Relaxed structures from a DFT study of a free-standing (0001) film of 2 cation layers cut from wurtzite (P63mc) AlN; 2×2 cell, with 3 × (OH⁻ added on the positive face and H⁺ added on the negative face) per 33 Å² cell, faces named by its polarization as cut

They can include metastable forms, forms that only their symmetry keeps from distorting, and reference structures, such as a clean host or a free molecule. Many lattices were held, and may come from another functional. Learned potentials proposed many of the starting structures, and made any amorphous part.

A film (8 Al, 6 H, 8 N and 3 O atoms), relaxed in r2SCAN+rVV10:
25
Lattice="6.2034 0 0 3.1017 5.3723 0 0 0 20.4" pbc="T T F"
H 6.135 3.393 6.98
H 4.503 1.068 7.141
H 3.164 3.312 7.079
N 6.167 3.517 7.993
N 4.589 0.901 8.146
N 3.106 3.511 8.08
N 1.518 0.891 8.322
Al 7.726 4.43 8.532
Al 4.657 4.493 8.599
Al 6.191 1.742 8.755
Al 3.013 1.741 8.908
N 7.74 4.376 10.335
O 4.726 4.228 10.387
O 5.956 1.872 10.541
N 3.123 1.869 10.821
Al 3.124 3.745 11.088
Al 6.304 3.606 11.288
Al 4.576 0.617 11.362
Al 1.709 0.879 11.815
N 3.143 5.24 12.308
O 6.191 5.161 12.338
N 7.218 2.501 12.742
H 7.821 3.124 13.278
H 3.118 5.12 13.319
H 6.516 2.208 13.42

A film (8 Al, 6 H, 8 N and 3 O atoms), relaxed in r2SCAN+rVV10:
25
Lattice="6.2034 0 0 3.1017 5.3723 0 0 0 20.5" pbc="T T F"
H 4.691 0.692 6.979
H 3.196 3.754 7.146
H 6.131 3.707 7.277
N 4.623 0.809 7.99
N 3.112 3.551 8.145
N 1.482 0.809 8.184
N 6.182 3.561 8.29
Al 3.027 1.692 8.54
Al 6.179 1.695 8.608
Al 7.782 4.449 8.78
Al 4.622 4.496 8.917
O 6.045 1.638 10.418
N 3.159 1.7 10.359
O 7.999 4.578 10.53
N 4.622 4.538 10.823
Al 1.51 1.095 10.979
Al 4.517 0.902 11.343
Al 3.141 3.289 11.39
Al 6.057 3.508 11.848
O 7.679 2.56 12.14
N 4.613 2.476 12.528
N 6.748 5.095 12.766
H 2.993 0.294 13.301
H 4.517 2.299 13.521
H 7.432 4.786 13.456

A film (8 Al, 6 H, 8 N and 3 O atoms), relaxed in r2SCAN+rVV10:
25
Lattice="6.2034 0 0 3.1017 5.3723 0 0 0 20.5" pbc="T T F"
H 3.218 3.437 7.012
H 6.134 3.347 7.115
H 1.546 1.045 7.302
N 3.153 3.561 8.023
N 6.235 3.561 8.109
N 4.751 0.946 8.195
N 1.612 0.935 8.319
Al 4.672 4.463 8.643
Al 7.81 4.545 8.553
Al 3.261 1.788 8.777
Al 6.198 1.784 8.926
O 4.61 4.288 10.408
N 7.789 4.374 10.376
O 3.321 1.909 10.58
N 6.207 1.892 10.851
Al 6.213 3.768 11.125
Al 2.999 3.627 11.336
Al 4.749 0.632 11.363
Al 1.412 0.913 11.877
N 6.18 5.268 12.342
O 3.137 5.182 12.373
N 2.099 2.526 12.809
H 7.7 3.151 13.343
H 6.231 5.151 13.352
H 2.8 2.232 13.488

A film (8 Al, 6 H, 8 N and 3 O atoms), relaxed in r2SCAN+rVV10:
25
Lattice="6.2034 0 0 3.1017 5.3723 0 0 0 20.5" pbc="T T F"
H 3.215 3.437 7.002
H 6.129 3.364 7.112
H 1.554 1.051 7.293
N 3.151 3.561 8.013
N 6.231 3.57 8.108
N 4.752 0.946 8.191
N 1.614 0.941 8.311
Al 4.663 4.47 8.636
Al 7.811 4.546 8.551
Al 3.264 1.791 8.77
Al 6.2 1.79 8.92
O 4.583 4.299 10.402
N 7.81 4.368 10.375
O 3.339 1.912 10.578
N 6.219 1.897 10.835
Al 6.206 3.796 11.09
Al 4.722 0.638 11.353
Al 2.992 3.601 11.351
Al 1.464 0.891 11.864
O 6.164 5.276 12.185
N 3.121 5.19 12.491
N 2.128 2.456 12.821
H 7.687 3.024 13.369
H 2.822 2.141 13.498
H 3.02 5.013 13.485
